Relaxed structures: Fm-3m Cs2PbCl6(110) on Pm-3m BaSnO3(110)

1 cell of Cs2PbCl6(110) on 3 of BaSnO3(110), with [1-10] along [1-11]; the film is strained by −2.7% and −2.7% in the plane and +2.3% along its normal. The learned potential PET-MAD placed the film on the substrate, for up to three pairs of terminations. DFT then relaxed up to 6 Å on each side of the interface, with the rest of the substrate held and the rest of the film rigid, and the same atoms of each slab alone.

The interface (21 Ba, 30 Cl, 10 Cs, 63 O, 5 Pb and 21 Sn atoms), relaxed in r2SCAN+rVV10:
150
Lattice="4.1233 5.8312 0 -8.2465 5.8312 0 0 0 53.76" pbc="T T F"
O -6.184 4.471 6.992
O -2.061 4.47 6.992
O 2.063 4.471 6.992
Ba -4.122 5.684 8.001
Ba 0.001 5.684 8.001
Ba -4.122 11.515 8.001
O 0.001 2.621 8.145
O -4.122 8.452 8.145
O 0.001 8.452 8.145
Sn -2.06 2.974 8.242
Sn 2.063 2.974 8.242
Sn -2.06 8.805 8.242
O -6.185 7.136 9.44
O -2.061 7.136 9.44
O 2.062 7.136 9.44
O -2.065 4.23 9.813
O 2.058 4.23 9.813
O -2.065 10.061 9.813
O -0.001 0.017 11.072
Ba -0.002 2.889 11.123
Sn -6.185 5.826 11.076
O -4.124 5.848 11.072
Sn -2.062 5.826 11.076
O -0.001 5.848 11.072
Sn 2.061 5.826 11.076
Ba -4.126 8.72 11.123
Ba -0.003 8.72 11.123
O -2.062 1.458 12.545
O -6.185 4.373 12.545
O -2.062 4.373 12.545
O 2.062 4.373 12.545
O -6.185 7.289 12.545
O -2.062 7.289 12.545
Ba 0 0 14.003
O -4.123 2.916 14.003
Sn -2.062 2.916 14.003
O 0 2.916 14.003
Sn 2.062 2.916 14.003
Ba -4.123 5.831 14.003
Ba 0 5.831 14.003
O -4.123 8.747 14.003
Sn -2.062 8.747 14.003
O -2.062 1.458 15.46
O -6.185 4.373 15.46
O -2.062 4.373 15.46
O 2.062 4.373 15.46
O -6.185 7.289 15.46
O -2.062 7.289 15.46
O 0 0 16.918
Ba -4.123 2.916 16.918
Ba 0 2.916 16.918
Sn -6.185 5.831 16.918
O -4.123 5.831 16.918
Sn -2.062 5.831 16.918
O 0 5.831 16.918
Sn 2.062 5.831 16.918
Ba -4.123 8.747 16.918
O -2.062 1.458 18.376
O -6.185 4.373 18.376
O -2.062 4.373 18.376
O 2.062 4.373 18.376
O -6.185 7.289 18.376
O -2.062 7.289 18.376
Ba 0 0 19.834
O -4.123 2.916 19.834
Sn -2.062 2.916 19.834
O 0 2.916 19.834
Sn 2.062 2.916 19.834
Ba -4.123 5.831 19.834
Ba 0 5.831 19.834
O -4.123 8.747 19.834
Sn -2.062 8.747 19.834
O -2.062 1.458 21.291
O -6.185 4.373 21.291
O -2.062 4.373 21.291
O 2.062 4.373 21.291
O -6.185 7.289 21.291
O -2.062 7.289 21.291
Ba 0.005 2.896 22.746
Sn -6.182 5.833 22.742
Sn -2.069 5.826 22.746
O -4.121 5.852 22.727
Ba -4.136 8.733 22.746
Ba 0.014 8.736 22.723
O -4.123 11.648 22.744
Sn 2.069 5.833 22.772
O 0.001 5.865 22.771
O -2.08 4.275 24.044
O -2.018 10.132 24.082
O 2.068 4.351 24.195
O -6.192 7.202 24.283
O 2.123 7.185 24.345
O -2.126 7.169 24.373
O 0.023 2.842 25.514
Sn -2.046 2.957 25.617
O 0.014 8.492 25.563
O -4.151 8.695 25.56
Sn -2.053 8.793 25.601
Sn 2.048 2.928 25.656
Ba -4.147 5.693 25.722
Ba -0.066 5.754 25.692
Ba -4.052 11.541 25.737
O -2.127 4.466 26.842
O 1.921 4.501 27.042
O -1.99 10.129 26.982
Cl -6.094 7.239 27.585
Cl -1.44 1.407 27.952
Cl -0.522 6.4 28.833
Pb 1.622 4.93 29.079
Cs -3.224 3.785 29.422
Cl -4.627 9.336 29.831
Cs -6.873 6.184 30.424
Cl 0.139 3.479 30.556
Cl 2.131 6.325 31.216
Cl -3.65 6.27 31.906
Cl -1.587 9.097 31.936
Cl -2.533 3.279 33.616
Cs -0.447 6.136 33.581
Cs -4.762 9.227 33.551
Pb -4.602 4.726 33.703
Cl -6.702 6.21 33.814
Cl -3.596 6.191 35.494
Cl -1.51 9.112 35.495
Cl 0.554 3.278 35.605
Cl 2.583 6.193 35.604
Cs -2.567 3.294 37.428
Pb 1.57 4.734 37.427
Cs -6.662 6.176 37.427
Cl -0.485 6.198 37.429
Cl -4.62 9.103 37.426
Cl 0.552 3.281 39.249
Cl 2.589 6.191 39.247
Cl -3.602 6.193 39.358
Cl -1.508 9.109 39.358
Cl -2.558 3.272 41.18
Pb -4.614 4.734 41.18
Cl -6.67 6.198 41.182
Cs -0.477 6.176 41.181
Cs -4.628 9.126 41.181
Cl -3.591 6.176 43.01
Cl -1.517 9.122 43.01
Cl 0.555 3.305 43.142
Cl 2.572 6.165 43.141
Cs -2.516 3.247 44.867
Cs -6.722 6.223 44.854
Cl -0.514 6.203 44.943
Cl -4.598 9.093 44.936
Pb 1.567 4.733 45.018
Cl 0.511 3.24 46.727
Cl 2.628 6.222 46.728

The strained slab of Fm-3m Cs2PbCl6(110) alone (30 Cl, 10 Cs and 5 Pb atoms), relaxed in r2SCAN+rVV10:
45
Lattice="4.1233 5.8312 0 -8.2465 5.8312 0 0 0 32" pbc="T T F"
Cl 0.519 3.223 6.703
Cl 2.647 6.234 6.702
Pb 1.583 4.729 8.4
Cl -0.499 6.201 8.511
Cl -4.582 9.088 8.51
Cs -2.499 3.242 8.591
Cs -6.702 6.214 8.587
Cl 0.571 3.296 10.293
Cl 2.596 6.161 10.292
Cl -3.577 6.182 10.441
Cl -1.503 9.109 10.443
Cs -0.432 6.155 12.238
Cs -4.647 9.138 12.237
Cl -2.53 3.271 12.259
Pb -4.601 4.731 12.265
Cl -6.673 6.19 12.258
Cl -3.583 6.187 14.074
Cl -1.497 9.108 14.075
Cl 0.567 3.274 14.185
Cl 2.596 6.189 14.184
Cs -2.553 3.29 16.008
Pb 1.584 4.73 16.007
Cs -6.649 6.172 16.007
Cl -0.471 6.194 16.009
Cl -4.606 9.099 16.007
Cl 0.565 3.277 17.829
Cl 2.602 6.187 17.828
Cl -3.588 6.189 17.938
Cl -1.494 9.105 17.938
Cl -2.545 3.268 19.76
Pb -4.601 4.73 19.76
Cl -6.656 6.194 19.762
Cs -0.464 6.172 19.761
Cs -4.615 9.121 19.761
Cl -3.578 6.172 21.59
Cl -1.503 9.118 21.59
Cl 0.568 3.301 21.722
Cl 2.586 6.161 21.721
Cs -2.503 3.243 23.447
Cs -6.709 6.219 23.434
Cl -0.501 6.199 23.523
Cl -4.584 9.089 23.516
Pb 1.581 4.729 23.598
Cl 0.525 3.236 25.307
Cl 2.641 6.218 25.308
